Relaxed structures: Fm-3m Pt(111) on Fddd TiGe2(111)

7 cells of Pt(111) on 2 of TiGe2(111), with [1-21] along [1-10]; the film is strained by +3.2% and +0.1% in the plane and −2.0% along its normal. The learned potential PET-MAD placed the film on the substrate, for up to three pairs of terminations. DFT then relaxed up to 6 Å on each side of the interface, with the rest of the substrate held and the rest of the film rigid, and the same atoms of each slab alone.

The strained slab of Fm-3m Pt(111) alone (Pt42), relaxed in r2SCAN+rVV10:
42
Lattice="4.9729 0 0 -2.4436 9.7539 0 0 0 25.6" pbc="T T F"
Pt 0.563 0.04 7.293
Pt 3.055 1.433 7.293
Pt 0.575 2.827 7.293
Pt 3.067 4.22 7.293
Pt 0.587 5.614 7.293
Pt 3.08 7.007 7.293
Pt 0.599 8.4 7.293
Pt 2.192 0.035 9.531
Pt -0.288 1.428 9.531
Pt 2.205 2.822 9.531
Pt -0.276 4.215 9.531
Pt 2.217 5.609 9.531
Pt -0.264 7.002 9.531
Pt 2.229 8.395 9.531
Pt 3.831 0.041 11.72
Pt 1.35 1.434 11.72
Pt 3.843 2.828 11.72
Pt 1.363 4.221 11.72
Pt -1.118 5.614 11.72
Pt 1.375 7.008 11.72
Pt -1.106 8.401 11.72
Pt 0.5 0.044 13.9
Pt 2.992 1.438 13.9
Pt 0.512 2.831 13.9
Pt 3.004 4.225 13.9
Pt 0.524 5.618 13.9
Pt 3.017 7.011 13.9
Pt 0.536 8.405 13.9
Pt 2.144 0.048 16.1
Pt -0.336 1.441 16.1
Pt 2.156 2.835 16.1
Pt -0.324 4.228 16.1
Pt 2.169 5.622 16.1
Pt -0.312 7.015 16.1
Pt 2.181 8.409 16.1
Pt 3.79 0.053 18.34
Pt 1.31 1.447 18.34
Pt 3.802 2.84 18.34
Pt 1.322 4.234 18.34
Pt -1.158 5.627 18.34
Pt 1.334 7.02 18.34
Pt -1.146 8.414 18.34
